Relaxed structures: Ni3Cu on amorphous SiO2

The learned potential PET-MAD made the oxide and the electrode by melting and quenching. DFT then relaxed the atoms toward forces of 0.1 eV/Å.

A periodic stack of oxide and electrode (Cu27Ni82O68Si34), relaxed in r2SCAN:
211
Lattice="10.5 0 0 0 10.5 0 0 0 25.8734" pbc="T T T"
O 3.195 2.171 0.02
O 4.296 10.325 -0.001
Si 1.419 7.564 0.099
O 0.984 6.003 0.225
O 5.63 8.078 0.253
O 7.483 3.61 0.434
Si 4.176 8.791 0.504
O 8.04 9.261 0.484
Si 1.985 2.795 0.865
O 5.651 1.785 1.116
Si 6.966 8.264 1.159
O 0.906 8.535 1.291
O 7.735 6.857 1.534
Si 7.013 2.527 1.591
O 1.201 1.666 1.698
O 8.185 1.433 1.896
O 2.619 3.871 1.898
O 3.864 8.847 2.085
O 6.431 8.758 2.605
Si 0.638 9.091 2.807
O 9.627 9.748 2.773
O 6.607 3.227 3.009
Si 7.874 6.549 3.11
Si 8.848 0.644 3.179
Si 1.093 1.391 3.294
Si 4.948 9.054 3.258
O 1.542 10.322 3.408
Si 2.703 3.88 3.517
O 5.095 0.085 3.71
O 8.896 5.353 3.678
O 1.052 7.795 3.707
O 10.056 1.562 3.778
O 6.452 6.267 3.85
O 4.234 3.868 4.005
O 1.96 5.24 3.979
O 1.996 2.506 4.055
O 8.67 7.656 4.075
O 7.689 0.474 4.284
Si 5.709 3.313 4.362
O 4.485 8.142 4.465
Si 1.544 6.618 4.7
Si 6.173 0.439 4.885
Si 9.179 6.372 4.974
O 5.642 1.946 5.241
Si 6.454 5.861 5.443
O 6.378 4.265 5.471
O 0.164 6.317 5.579
O 2.668 7.009 5.768
Si 4.16 7.745 6.032
O 7.971 6.173 6.077
O 6.045 9.938 6.107
O 5.256 6.514 6.253
Ni 0.228 9.83 6.993
Cu 4.321 1.868 7.12
Ni 2.501 0.115 7.325
Ni 0.187 7.384 7.529
Ni 4.596 9.328 7.506
Cu 0.759 1.714 7.746
Ni 2.375 8.244 7.664
Cu 7.028 10.105 7.728
Cu 3.079 3.845 7.94
Ni 8.443 6.352 8.119
Ni 0.001 5.049 8.336
Ni 7.63 4.029 8.403
Ni 8.867 8.702 8.478
Ni 9.286 0.476 8.58
Ni 7.297 1.728 8.914
Ni 2.189 5.985 8.859
Ni 6.518 7.9 8.934
Ni 5.071 0.646 8.987
Cu 4.652 5.452 9.026
Ni 2.874 1.713 9.105
Ni 9.46 2.834 9.125
Ni 0.703 9.399 9.089
Cu 5.331 3.118 9.156
Ni 1.228 3.429 9.438
Ni 3.991 7.665 9.369
Ni 3.008 9.739 9.421
Ni 10.084 7.199 9.688
Ni 6.903 5.705 9.8
Ni 7.528 9.987 10.011
Ni 0.482 1.137 10.088
Ni 9.14 5.061 10.179
Cu 3.328 3.833 10.38
Ni 1.778 7.822 10.477
Cu 5.376 9.329 10.53
Ni 7.431 3.409 10.73
Cu 0.896 5.527 10.775
Ni 6.11 1.399 10.92
Ni 7.852 7.706 10.919
Cu 9.739 9.529 10.902
Ni 3.773 0.613 11.032
Ni 8.609 1.341 10.953
Ni 5.494 6.948 11.1
Ni 3.35 6.125 11.188
Ni 10.356 3.236 11.335
Ni 5.384 4.615 11.33
Ni 1.578 10.008 11.602
Cu 1.986 2.023 11.669
Ni 3.559 8.692 11.907
Ni 7.794 5.407 12.028
Cu 10.013 7.318 11.996
Ni 4.404 2.533 12.204
Cu 2.025 4.304 12.35
Ni 10.308 1.018 12.467
Ni 8.023 9.714 12.562
Cu 5.32 0.029 12.706
Cu 1.681 6.778 12.819
Cu 6.071 8.339 12.828
Ni 8.716 3.068 12.935
Ni 10.131 5.099 12.921
Ni 7.194 1.374 12.991
Ni 6.362 3.583 13.129
Ni 3.131 0.456 13.355
Cu 10.259 9.293 13.388
Ni 6.023 5.972 13.454
Ni 3.947 7.004 13.48
Ni 8.16 7.295 13.476
Ni 4.154 4.562 13.552
Ni 0.38 2.954 13.772
Ni 2.041 8.987 13.806
Ni 2.694 2.651 13.932
Ni 8.051 4.943 14.289
Ni 8.966 0.74 14.437
Ni 5.146 1.889 14.398
Ni 10.393 7.037 14.454
Ni 4.363 9.098 14.496
Ni 1.059 0.7 14.582
Ni 1.892 4.999 14.596
Ni 6.653 10.104 14.647
Ni 7.481 2.636 15.037
Ni 6.331 7.599 15.095
Ni 8.657 8.911 15.152
Ni 10.141 4.699 15.319
Ni 2.204 7.25 15.269
Ni 5.992 4.447 15.454
Ni 3.74 3.649 15.707
Cu 4.243 6.061 15.705
Ni 3.261 1.27 15.762
Ni 0.53 8.986 15.826
Ni 8.481 6.626 15.854
Ni 9.644 2.363 16.038
Ni 1.409 2.977 15.952
Cu 2.783 9.525 16.297
Ni 5.117 10.454 16.401
Ni 7.319 0.861 16.471
Ni 8.068 4.258 16.632
Ni 5.499 2.354 16.658
Ni 0.349 6.543 16.735
Cu 9.442 0.025 16.813
Ni 4.749 8.151 16.762
Ni 1.137 0.812 16.856
Cu 2.246 5.033 17.031
Ni 6.463 6.28 17.009
Cu 7.043 8.927 16.994
Ni 9.348 8.232 17.372
Cu 2.538 7.383 17.534
Cu 10.444 4.2 17.578
Cu 4.734 4.581 17.643
Cu 2.983 2.581 17.716
Cu 8.806 5.986 18.104
O 2.539 9.852 19.681
O 2.632 2.205 19.828
O 3.967 4.7 19.836
O 7.113 0.508 19.916
O 4.222 7.472 19.972
O 9.2 9.218 20.131
O 5.11 2.414 20.4
Si 3.751 8.995 20.394
Si 2.178 0.754 20.473
O 4.842 10.205 20.456
O 0.57 0.734 20.596
Si 3.719 3.229 20.557
Si 5.793 0.996 20.732
Si 4.17 6.044 20.798
Si 7.849 9.88 20.825
Si 10.124 10.085 21.211
O 6.773 8.876 21.53
O 5.472 5.616 21.724
O 2.867 6.052 21.779
O 8.79 0.195 21.932
O 2.915 0.761 21.944
O 3.215 8.712 21.907
O 3.155 3.528 22.054
O 6.358 1.203 22.246
O 0.418 9.183 22.275
Si 2.824 4.889 22.923
Si 3.321 9.985 22.901
Si 6.138 8.801 23.05
Si 5.506 5.822 23.376
O 5.435 7.422 23.428
O 4.9 9.868 23.351
Si 6.694 1.753 23.723
O 7.612 3.082 23.677
O 1.405 4.902 23.691
O 4.109 5.153 23.911
O 7.496 8.904 23.91
Si 0.642 9.355 23.869
O 2.142 10.008 24.032
O 6.768 5.354 24.289
O 5.25 1.964 24.43
O 0.694 7.918 24.568
O 9.88 10.113 24.565
O 7.524 0.799 24.734
Si 7.84 4.222 24.818
O 9.378 4.802 24.794
Si 8.297 9.905 24.889
Si 0.498 4.828 25.062
Si 4.608 1.417 25.816
O 0.892 3.434 25.753
O 3.015 7.851 25.753

A periodic stack of oxide and electrode (Cu27Ni82O68Si34), relaxed in r2SCAN:
211
Lattice="10.5 0 0 0 10.5 0 0 0 27.0274" pbc="T T T"
O 1.182 6.422 0.176
O 3.456 0.623 0.315
O 2.439 4.149 0.823
O 5.087 9.171 1.034
Si 6.464 8.351 1.171
O 9.788 8.04 1.266
Si 0.283 6.784 1.487
O 7.622 9.402 1.552
Si 4.05 10.296 1.554
O 9.949 5.415 1.781
O 9.859 0.093 2.105
O 1.43 1.897 2.053
O 2.784 9.457 2.14
Si 2.189 3.348 2.242
Si 9.081 9.175 2.201
O 6.298 7.177 2.309
O 4.769 0.887 2.51
O 9.609 2.763 2.74
O 1.227 7.311 2.712
Si 0.041 1.403 2.773
O 3.558 3.106 3.043
Si 10.094 4.314 2.98
O 3.759 7.125 3.025
Si 2.523 8.182 3.105
O 1.208 4.223 3.203
Si 5.248 7.501 3.499
Si 4.365 1.873 3.737
O 8.861 8.605 3.712
O 5.384 9.132 3.819
O 9.277 4.963 4.172
O 0.35 0.888 4.29
O 5.579 2.526 4.57
O 2.429 8.846 4.583
O 3.412 0.953 4.693
O 5.523 7.155 5.086
Si 8.641 8.486 5.324
Si 5.653 8.791 5.423
O 6.966 4.697 5.459
Si 8.493 5.25 5.542
Si 3.037 10.082 5.456
Si 0.163 0.359 5.807
O 8.643 6.893 5.763
O 7.191 9.105 5.821
Si 6.308 3.221 5.876
O 9.782 9.488 5.933
O 7.636 2.306 6.191
O 4.41 9.522 6.199
O 1.706 10.485 6.377
O 10.072 1.617 6.64
O 9.275 4.303 6.652
Si 8.882 2.696 7.197
O 5.361 3.265 7.159
Ni 1.845 4.277 8.362
Ni 7.398 6.537 8.434
Ni 1.842 10.267 8.408
Ni 4.169 3.845 8.617
Cu 9.322 5.076 8.646
Cu 10.488 1.336 8.829
Ni 3.093 6.344 8.764
Ni 5.308 7.597 8.846
Cu 6.257 2.534 8.865
Ni 7.711 8.79 8.927
Ni 4.004 0.628 9.336
Ni 2.239 2.149 9.278
Ni 8.644 2.847 9.368
Cu 1.226 8.109 9.624
Ni 3.428 8.887 9.625
Ni 7.894 0.595 9.675
Ni 9.916 9.631 9.677
Ni 6.992 4.709 9.841
Ni 0.814 5.759 9.803
Ni 9.338 7.287 9.883
Ni 0.285 3.478 10.025
Ni 5.821 9.555 10.003
Ni 4.866 5.705 10.112
Ni 2.74 4.196 10.494
Ni 6.934 7.028 10.614
Cu 1.593 0.092 10.684
Ni 5.865 1.197 10.738
Ni 9.791 1.103 11.046
Cu 9.125 5.067 11.054
Cu 2.749 6.511 11.076
Ni 3.684 2.071 11.182
Ni 8.09 9.222 11.183
Ni 4.72 7.935 11.286
Cu 7.419 2.944 11.389
Ni 5.154 3.777 11.366
Cu 1.402 2.312 11.728
Ni 0.44 7.042 11.716
Ni 3.906 10.308 11.71
Ni 2.254 8.657 11.955
Ni 0.856 4.739 12.172
Ni 8.743 7.197 12.299
Ni 10.377 9.294 12.299
Ni 7.893 0.856 12.418
Ni 9.598 3.06 12.429
Cu 7.089 5.156 12.518
Ni 4.665 5.877 12.511
Cu 6.051 9.792 12.489
Ni 5.575 1.751 12.893
Ni 3.004 4.175 12.932
Ni 6.512 7.544 12.881
Ni 1.802 0.336 13.16
Ni 2.159 6.61 13.324
Ni 10.053 0.961 13.383
Ni 3.383 1.951 13.554
Ni 9.364 5.153 13.56
Cu 4.133 7.979 13.616
Ni 8.222 9.287 13.605
Ni 7.503 2.739 13.838
Ni 5.282 3.962 13.819
Ni 1.175 2.726 13.996
Ni 0.002 7.205 14.074
Ni 4.347 10.348 14.125
Cu 1.993 8.886 14.35
Ni 6.664 0.428 14.606
Ni 8.188 7.083 14.59
Ni 1.155 4.961 14.669
Ni 5.83 6.235 14.684
Ni 3.616 5.66 14.823
Ni 10.223 9.446 14.83
Cu 9.575 3.141 15.029
Cu 5.964 8.611 15.034
Ni 7.486 4.752 15.076
Ni 8.758 0.81 15.291
Ni 5.141 2.087 15.276
Cu 3.062 3.34 15.45
Ni 0.616 1.039 15.528
Ni 2.87 0.605 15.689
Ni 1.754 6.996 15.792
Cu 9.594 5.393 16.011
Ni 3.728 8.66 16.027
Ni 7.989 9.158 15.997
Ni 5.279 4.301 16.153
Cu 7.47 2.646 16.261
Ni 9.872 7.718 16.446
Ni 5.19 0.105 16.476
Cu 0.935 3.443 16.637
Ni 7.181 6.938 16.665
Ni 1.418 9.274 16.703
Ni 4.777 6.641 16.86
Ni 2.87 5.189 16.999
Ni 9.618 1.864 17.207
Ni 9.814 10.073 17.245
Ni 3.806 1.928 17.393
Cu 7.433 0.478 17.493
Ni 7.176 4.738 17.579
Ni 5.789 8.699 17.624
Cu 1.471 1.152 17.737
Cu 0.724 5.857 17.782
Ni 2.67 7.49 17.871
Cu 5.965 2.597 18.006
Cu 9.464 4.059 18.041
Cu 3.327 9.997 17.978
Ni 8.864 6.393 18.224
Ni 4.73 4.672 18.351
Cu 8.12 8.634 18.356
Ni 2.542 3.491 18.466
Ni 0.179 8.162 18.538
Ni 6.312 6.564 18.817
Cu 5.375 0.401 18.868
O 10.462 3.46 20.011
O 2.379 2.483 20.601
O 4.842 1.15 20.875
O 6.014 5.97 20.91
Si 0.79 2.391 20.99
O 0.278 0.863 21.082
O 10.498 8.579 21.133
Si 3.828 2.425 21.32
Si 10.101 4.424 21.33
O 4.555 3.847 21.415
O 8.49 4.489 21.408
O 0.176 5.923 21.605
Si 7.447 5.683 21.737
O 8.308 7.044 21.786
Si 9.911 7.301 21.989
Si 0.1 10.013 21.962
Si 5.147 5.166 22.13
O 0.436 3.361 22.285
Si 4.723 0.537 22.427
O 4.007 9.599 22.579
O 3.658 1.752 22.815
O 9.196 10.025 22.811
O 1.391 9.89 22.93
O 6.549 5.078 22.997
O 3.984 5.789 23.038
O 6.089 0.653 23.273
O 10.024 7.732 23.579
Si 2.747 9.349 23.61
O 2.647 7.785 23.997
Si 9.035 8.955 24.061
O 7.593 8.248 24.291
O 10.211 1.894 24.384
Si 3.683 6.609 24.424
O 5.089 7.308 24.848
Si 6.18 0.759 24.908
O 3.069 10.185 24.939
O 7.645 1.337 25.322
Si 6.34 8.214 25.331
O 9.418 9.9 25.338
Si 9.249 1.035 25.437
O 4.884 1.607 25.406
O 5.945 9.774 25.495
O 2.179 2.037 25.587
Si 0.637 2.514 25.628
O 3.024 5.626 25.553
Si 3.402 1.01 25.802
O 0.77 4.125 25.837
Si 1.876 5.073 26.608
O 10.095 1.725 26.694
O 6.791 7.653 26.775

A periodic stack of oxide and electrode (Cu27Ni82O68Si34), relaxed in r2SCAN:
211
Lattice="10.5 0 0 0 10.5 0 0 0 27.1468" pbc="T T T"
Si 2.931 4.899 0.024
Si 1.595 9.093 0.269
O 0.572 1.605 0.39
O 1.363 5.083 0.442
Si 0.282 6.302 0.46
O 1.094 7.655 0.753
O 3.751 4.066 1.18
O 6.353 7.793 1.229
Si 3.87 2.434 1.345
O 9.673 6.193 1.63
O 1.688 10.062 1.563
Si 1.209 1.095 1.81
O 5.159 1.801 2.101
O 2.527 1.971 2.139
O 6.966 10.221 2.337
Si 6.797 8.586 2.564
Si 6.204 0.999 3.047
O 0.115 1.197 3.015
Si 9.335 6.682 3.135
O 8.205 7.893 3.104
O 5.459 8.429 3.502
O 7.147 2.161 3.691
O 8.721 5.399 3.911
O 0.277 6.951 3.908
O 5.507 0.316 4.349
O 3.09 10.027 4.29
Si 10.367 1.696 4.55
O 10.384 3.325 4.53
Si 4.636 9.446 4.478
O 4.515 3.965 4.922
Si 9.41 4.515 5.082
O 2.216 5.189 5.152
Si 1.048 6.351 5.248
O 8.919 1.321 5.285
Si 7.582 2.321 5.254
O 1.074 1.034 5.406
Si 2.531 0.353 5.606
O 8.154 3.758 5.777
O 3.62 1.515 5.927
O 1.774 7.602 5.945
O 4.508 8.699 5.89
Si 4.651 2.74 6.038
Si 3.633 4.954 5.952
O 10.318 5.523 5.995
O 6.207 2.219 6.17
O 4 6.37 6.608
Si 3.171 8.125 6.721
O 2.456 9.789 6.858
O 3.966 3.777 7.17
Cu 8.779 0.052 8.243
Ni 3.722 6.99 8.506
Cu 1.243 9.872 8.489
Cu 6.259 9.97 8.499
Ni 7.175 3.476 8.618
Ni 7.858 8.088 8.607
Cu 0.823 4.731 8.713
Ni 0.256 2.359 9.018
Cu 4.643 3.745 9.25
Cu 3.774 9.861 9.29
Ni 1.338 7.094 9.431
Ni 7.173 5.814 9.476
Ni 5.718 7.898 9.529
Ni 9.906 8.672 9.486
Ni 6.207 1.587 9.591
Ni 9.463 6.442 9.585
Ni 9.07 4.123 9.806
Ni 8.515 1.924 9.983
Ni 10.216 0.392 10.171
Ni 1.942 0.954 10.212
Ni 2.3 3.221 10.205
Ni 2.846 5.415 10.202
Ni 7.845 10.086 10.322
Ni 4.119 1.65 10.517
Ni 5.078 5.824 10.538
Ni 3.571 7.828 10.59
Cu 1.412 9.059 10.836
Ni 6.618 3.747 10.851
Ni 0.378 5.124 10.919
Ni 7.886 7.737 10.912
Ni 5.532 10.051 10.967
Ni 0.227 2.68 11.278
Ni 8.276 5.435 11.637
Ni 3.316 10.203 11.747
Ni 6.995 1.325 11.816
Ni 4.335 3.772 11.78
Ni 1.828 6.776 11.79
Ni 9.594 9.314 11.776
Ni 5.667 7.768 11.895
Cu 8.58 3.097 12.3
Cu 9.956 7.031 12.299
Cu 0.849 0.404 12.384
Ni 2.01 4.362 12.367
Cu 2.499 2.053 12.548
Ni 6.055 5.442 12.61
Ni 7.358 9.502 12.596
Ni 4.806 1.423 12.749
Ni 3.419 8.086 12.891
Ni 9.004 0.734 13.134
Ni 10.22 4.731 13.12
Ni 6.297 3.168 13.328
Ni 7.663 7.193 13.292
Ni 1.099 8.605 13.256
Ni 5.129 9.665 13.411
Cu 3.686 5.664 13.478
Ni 0.159 2.437 13.691
Ni 7.911 4.908 14.033
Ni 1.324 6.334 14.021
Ni 2.843 10.084 14.044
Ni 9.286 8.873 14.058
Ni 6.721 0.837 14.168
Ni 3.987 3.285 14.217
Cu 5.37 7.307 14.215
Cu 0.472 0.007 14.716
Cu 8.31 2.562 14.714
Ni 1.69 4.088 14.666
Ni 9.552 6.579 14.786
Ni 7.024 9.027 14.927
Cu 2.136 1.727 15.034
Cu 5.614 4.966 14.994
Ni 4.47 0.973 15.102
Cu 3.041 7.547 15.163
Cu 9.872 4.244 15.415
Ni 8.657 0.221 15.56
Ni 0.691 8.155 15.59
Ni 7.299 6.701 15.678
Ni 4.749 9.191 15.743
Ni 6.017 2.658 15.753
Ni 3.307 5.158 16.035
Ni 10.313 1.915 16.059
Ni 2.417 9.658 16.308
Ni 0.926 5.806 16.386
Ni 8.916 8.436 16.382
Ni 7.583 4.397 16.467
Ni 6.396 0.332 16.557
Ni 3.732 2.75 16.642
Ni 5.003 6.841 16.557
Ni 1.368 3.486 16.937
Ni 0.114 10.111 17.083
Cu 8.041 2.06 17.164
Ni 9.143 6.127 17.156
Ni 6.628 8.524 17.249
Ni 1.891 1.221 17.399
Ni 5.328 4.431 17.38
Ni 4.096 0.427 17.466
Cu 2.548 7.186 17.506
Ni 9.572 3.898 17.713
Cu 0.253 7.774 17.936
Ni 4.342 8.636 18.02
Ni 8.439 10.298 18.043
Cu 6.862 6.164 18.095
Cu 5.654 2.099 18.175
Ni 10.267 1.748 18.305
Cu 3.091 4.334 18.351
Cu 2.045 9.501 18.594
Ni 4.468 6.271 18.687
Cu 8.428 7.968 18.707
Ni 7.308 3.756 18.817
Ni 6.007 10.175 18.843
Si 9.533 0.352 19.98
O 6.69 2.374 20.079
O 10.367 1.904 20.269
O 0.229 9.791 20.507
O 0.523 7.067 20.741
O 1.061 4.31 20.97
O 5.82 10.455 20.975
O 8.396 0.537 21.163
Si 6.927 1.252 21.183
Si 0.283 2.92 21.449
Si 0.304 8.517 21.503
Si 1.085 5.81 21.643
O 4.194 8.431 22.044
O 2.581 6.277 22.121
O 9.37 8.463 22.211
Si 5.41 9.48 22.263
O 9.522 3.461 22.358
O 1.199 2.047 22.48
O 1.576 8.655 22.521
O 6.696 1.75 22.727
O 6.752 8.666 22.672
Si 2.911 7.742 22.787
O 0.099 5.766 22.945
Si 8.236 8.602 23.323
O 4.936 0.002 23.439
Si 9.938 4.437 23.608
Si 5.795 1.281 23.984
Si 1.117 2.183 24.095
O 8.492 9.914 24.23
O 8.344 7.31 24.261
O 0.64 3.704 24.418
O 3.188 7.556 24.375
O 4.924 2.521 24.537
O 8.715 4.795 24.594
O 2.511 1.758 24.747
O 0.041 1.249 24.828
O 6.569 0.77 25.307
Si 8.609 6.211 25.39
Si 3.66 2.55 25.535
Si 7.831 10.347 25.646
O 3.143 4.052 25.807
Si 3.728 7.671 25.901
O 5.316 7.909 25.872
O 10.01 6.398 26.187
Si 10.394 0.727 26.342
O 7.374 6.333 26.431
O 0.516 9.733 26.397
O 7.547 9.005 26.477
O 8.81 0.7 26.595
O 3.009 8.914 26.652
O 3.51 6.359 26.823
Si 6.624 7.733 26.793
O 3.924 1.842 26.973

A periodic stack of oxide and electrode (Cu27Ni82O68Si34), relaxed in r2SCAN:
211
Lattice="10.5 0 0 0 10.5 0 0 0 26.3588" pbc="T T T"
O 3.989 8.82 0.042
Si 7.907 4.143 0.128
O 6.6 5.084 0.212
O 0.528 2.861 0.619
O 9.228 4.845 0.738
Si 5.116 5.485 0.714
O 8.692 8.923 0.849
O 7.681 2.794 0.985
O 3.094 2.33 1.07
O 1.261 5.307 1.26
Si 0.069 4.216 1.381
O 5.095 6.914 1.489
Si 4.008 8.12 1.523
O 4.576 4.371 1.741
O 2.549 7.525 1.871
O 5.479 1.885 1.984
Si 4.185 2.853 2.126
O 10.43 7.361 2.201
Si 9.596 8.738 2.169
Si 1.342 6.566 2.285
O 0.162 9.941 2.306
Si 6.984 2.33 2.363
O 4.356 9.219 2.641
O 10.342 3.96 2.973
O 7.905 1.186 3.053
O 1.559 1.382 3.309
O 8.564 8.864 3.416
O 6.821 3.542 3.461
O 3.635 2.843 3.648
Si 0.712 0.066 3.686
O 7.915 6.332 3.659
O 1.492 5.878 3.757
Si 7.609 7.856 4.204
Si 4.858 9.364 4.174
Si 0.59 4.615 4.273
O 6.108 8.332 4.325
O 5.309 0.399 4.425
Si 2.379 2.206 4.453
O 10 0.534 4.638
Si 8.544 1.127 4.564
O 1.507 9.521 4.6
Si 7.154 3.419 5.048
O 1.475 3.468 4.995
O 8.586 2.656 5.119
Si 8.452 5.853 5.148
O 9.937 5.257 5.24
O 3.802 9.06 5.336
O 7.572 0.315 5.567
O 2.716 1.119 5.616
O 8.215 7.408 5.717
Si 6.044 0.867 5.802
O 6.063 2.516 5.829
O 7.345 4.85 5.76
Si 2.491 9.923 5.906
O 5.46 0.298 7.143
Ni 0.627 0.638 7.625
Cu 7.96 7.861 7.644
Cu 10.267 8.716 7.866
Ni 2.057 9.392 8.033
Ni 9.815 6.257 8.344
Cu 6.938 2.923 8.391
Ni 1.55 7.045 8.534
Ni 4.252 10.166 8.455
Cu 9.273 3.795 8.582
Ni 6.541 0.47 8.758
Cu 8.866 1.331 8.881
Ni 1.064 4.613 8.928
Ni 3.818 7.809 8.854
Ni 3.309 5.44 9.202
Ni 6.082 8.563 9.181
Ni 0.613 2.219 9.31
Ni 8.359 9.431 9.411
Ni 2.866 3.013 9.544
Ni 5.624 6.169 9.543
Ni 0.153 10.257 9.706
Ni 2.428 0.577 9.839
Ni 7.892 6.957 9.804
Ni 5.13 3.79 9.897
Ni 7.416 4.562 10.132
Ni 10.175 7.801 10.094
Ni 4.708 1.364 10.226
Ni 1.958 8.61 10.329
Ni 9.709 5.32 10.466
Ni 7.004 2.089 10.581
Ni 1.501 6.146 10.719
Ni 4.242 9.41 10.679
Ni 9.273 2.917 10.858
Ni 6.552 10.177 10.986
Ni 1.056 3.733 11.144
Cu 3.805 6.95 11.108
Ni 8.828 0.487 11.236
Ni 6.104 7.741 11.388
Ni 0.617 1.282 11.525
Cu 3.345 4.518 11.461
Ni 8.371 8.562 11.646
Ni 2.91 2.051 11.743
Ni 5.641 5.278 11.79
Ni 0.151 9.353 11.928
Ni 5.208 2.826 12.147
Cu 7.916 6.08 12.057
Ni 2.444 10.138 12.155
Cu 10.193 6.895 12.341
Ni 7.473 3.633 12.434
Ni 4.759 0.415 12.516
Cu 1.993 7.699 12.632
Ni 9.774 4.428 12.718
Ni 7.029 1.219 12.837
Ni 1.532 5.285 13.022
Ni 4.316 8.504 12.958
Ni 9.31 2.041 13.092
Ni 6.586 9.285 13.24
Ni 1.099 2.848 13.339
Ni 3.843 6.061 13.4
Ni 8.853 10.111 13.485
Ni 6.081 6.868 13.641
Ni 0.643 0.391 13.744
Cu 3.396 3.621 13.699
Ni 8.374 7.684 13.904
Cu 2.961 1.2 14.029
Ni 5.665 4.417 14.05
Cu 0.182 8.413 14.249
Cu 7.947 5.215 14.332
Ni 5.247 1.978 14.437
Cu 2.498 9.241 14.476
Ni 10.239 5.995 14.615
Ni 7.511 2.778 14.723
Ni 4.826 10.045 14.787
Ni 2.018 6.778 14.948
Ni 9.794 3.564 14.966
Ni 7.053 0.359 15.104
Ni 1.599 4.383 15.238
Ni 4.293 7.615 15.236
Ni 9.335 1.158 15.3
Ni 6.586 8.414 15.488
Cu 1.15 1.94 15.581
Ni 3.87 5.138 15.662
Ni 8.851 9.246 15.719
Ni 6.127 5.978 15.925
Ni 3.452 2.78 15.996
Cu 0.687 9.955 16.041
Ni 8.416 6.827 16.136
Cu 2.993 0.332 16.278
Cu 5.721 3.544 16.387
Cu 8.023 4.385 16.674
Ni 0.19 7.454 16.656
Cu 5.233 1.104 16.774
Ni 10.36 5.024 16.813
Ni 2.486 8.282 16.826
Cu 7.584 1.9 17.047
Ni 4.76 9.122 17.044
Ni 2.054 5.891 17.133
Ni 9.898 2.684 17.182
Ni 1.629 3.492 17.43
Ni 4.319 6.768 17.376
Cu 7.022 9.985 17.399
Ni 9.448 0.344 17.496
Ni 1.17 1.077 17.831
Cu 6.665 7.513 17.755
Cu 8.874 8.548 18.062
Ni 3.323 1.919 18.196
Ni 9.041 6.217 18.24
Cu 0.688 9.207 18.349
Ni 2.973 9.99 18.438
O 5.459 4.189 19.279
Cu 8.201 0.056 19.375
O 3.19 2.375 20.227
O 8 3.257 20.231
Si 4.265 3.695 20.337
O 0.324 3.37 20.409
Si 6.625 4.123 20.49
O 2.936 4.661 20.603
Si 1.916 3.363 20.837
O 9.538 1.145 21.024
Si 9.383 2.787 20.989
O 7.053 5.608 20.982
O 9.153 7.182 21.112
O 0.586 9.364 21.055
O 5.449 3.491 21.497
Si 10.193 8.191 21.834
Si 10.3 0.05 21.957
Si 7.907 6.545 21.979
O 1.828 3.027 22.419
O 9.098 3.181 22.52
O 7.059 7.759 22.636
O 9.317 9.393 22.586
O 0.563 7.316 22.878
O 0.615 0.719 23.189
O 8.524 5.663 23.18
O 2.787 5.147 23.481
Si 1.747 3.942 23.744
Si 9.156 4.272 23.705
O 5.303 9.495 23.93
O 0.227 4.439 24.036
Si 6.671 8.556 23.99
O 3.651 7.504 24.06
Si 0.761 7.68 24.458
O 1.493 9.125 24.509
Si 0.858 0.091 24.695
Si 3.083 6.146 24.701
O 7.771 9.431 24.734
O 8.268 3.769 24.948
Si 4.609 8.422 24.966
O 2.314 3.289 25.087
O 6.016 7.553 25.118
O 9.814 7.82 25.156
O 1.622 6.595 25.267
O 9.955 10.473 25.475
O 1.829 0.906 25.654
Si 9.041 9.16 25.656
O 4.059 5.571 25.837
Si 1.933 2.355 26.342
